Relaxed crystal structures

Na5NiO2S (P4/mmm), relaxed in r2SCAN:
{"group": "P4/mmm", "cell": {"a": 4.54, "c": 8.016}, "sites": [["Na", "1a", 0, 0, 0], ["Na", "4i", 0, 0.5, 0.2446], ["Ni", "1b", 0, 0, 0.5], ["O", "2g", 0, 0, 0.2808], ["S", "1c", 0.5, 0.5, 0]]}

Na3NiO3 (Cmc21), relaxed in r2SCAN:
{"group": "Cmc2_1", "cell": {"a": 10.348, "b": 6.16, "c": 5.728}, "sites": [["Na", "8b", 0.2248, 0.0313, 0.339], ["Na", "4a", 0, 0.3813, 0.4879], ["Ni", "4a", 0, 0.1668, 0.0433], ["O", "8b", 0.144, 0.3204, 0.1204], ["O", "4a", 0, 0.9162, 0.2311]]}

Na3NiO3 (P-3m1), relaxed in r2SCAN:
{"group": "P-3m1", "cell": {"a": 6.133, "c": 5.678}, "sites": [["Na", "6i", 0.1726, 0.8274, 0.2081], ["Ni", "2d", "1/3", "2/3", 0.6294], ["O", "1a", 0, 0, 0], ["O", "2d", "1/3", "2/3", 0.9358], ["O", "3f", 0.5, 0, 0.5]]}

Na4Ni2O5 (C2), relaxed in r2SCAN:
{"group": "C2", "cell": {"a": 9.89, "b": 5.265, "c": 6.534, "beta": 124.7}, "sites": [["Na", "4c", 0.4024, 0.4856, 0.5625], ["Na", "4c", 0.5579, -0.038, 0.2577], ["Ni", "4c", 0.2016, -0.0428, 0.092], ["O", "4c", 0.2731, 0.143, 0.3633], ["O", "4c", 0.156, 0.1811, 0.8352], ["O", "2a", 0, 0.8061, 0]]}

Na3NiO3 (Pc), relaxed in r2SCAN:
{"group": "Pn", "cell": {"a": 5.736, "b": 6.343, "c": 5.843, "beta": 116.87}, "sites": [["Na", "2a", 0.469, 0.2911, 0.531], ["Na", "2a", 0.5513, 0.057, -0.0163], ["Na", "2a", 0.445, 0.5406, 0.8928], ["Ni", "2a", 0.0179, 0.1692, 0.9154], ["O", "2a", 0.8146, 0.3549, -0.0227], ["O", "2a", 0.1831, 0.2463, 0.7249], ["O", "2a", 0.2642, 0.0372, 0.2121]]}

Na3NiO3 (C2/m), relaxed in r2SCAN:
{"group": "C2/m", "cell": {"a": 9.502, "b": 6.139, "c": 6.36, "beta": 96.54}, "sites": [["Na", "4g", 0, 0.2443, 0], ["Na", "4h", 0, 0.2384, 0.5], ["Na", "4i", 0.2851, 0, 0.7052], ["Ni", "4i", 0.2778, 0, 0.1757], ["O", "4e", 0.25, 0.25, 0], ["O", "4i", 0.1494, 0, 0.3635], ["O", "4i", 0.4678, 0, 0.2524]]}

Na3NiO3 (Cc), relaxed in r2SCAN:
{"group": "Cc", "cell": {"a": 6.177, "b": 12.392, "c": 5.96, "beta": 124.01}, "sites": [["Na", "4a", 0.7149, 0.4229, 0.5903], ["Na", "4a", 0.574, 0.2907, 1.012], ["Na", "4a", 0.1534, 0.4571, 0.5011], ["Ni", "4a", 0.0766, 0.3147, 1.0552], ["O", "4a", 0.8598, 0.419, 1.0486], ["O", "4a", 0.163, 0.3543, 0.8225], ["O", "4a", 0.3617, 0.3097, 0.4194]]}

Na5NiO3Se (Pmc21), relaxed in r2SCAN:
{"group": "Pmc2_1", "cell": {"a": 8.678, "b": 6.307, "c": 6.086}, "sites": [["Na", "4c", 0.2799, 0.0355, 0.2438], ["Na", "4c", 0.3121, 0.5302, 0.306], ["Na", "2a", 0, 0.3671, 0.4597], ["Ni", "2a", 0, 0.1648, 0.0056], ["O", "4c", 0.1674, 0.3249, 0.0763], ["O", "2a", 0, 0.9307, 0.2104], ["Se", "2b", 0.5, 0.772, 0.0282]]}

Na3NiO2N (Cmc21), relaxed in r2SCAN:
{"group": "Cmc2_1", "cell": {"a": 10.523, "b": 6.055, "c": 5.681}, "sites": [["Na", "8b", 0.2311, 0.0349, 0.339], ["Na", "4a", 0, 0.397, 0.4613], ["Ni", "4a", 0, 0.145, 0.0406], ["O", "8b", 0.1406, 0.3147, 0.1192], ["N", "4a", 0, 0.9172, 0.2377]]}
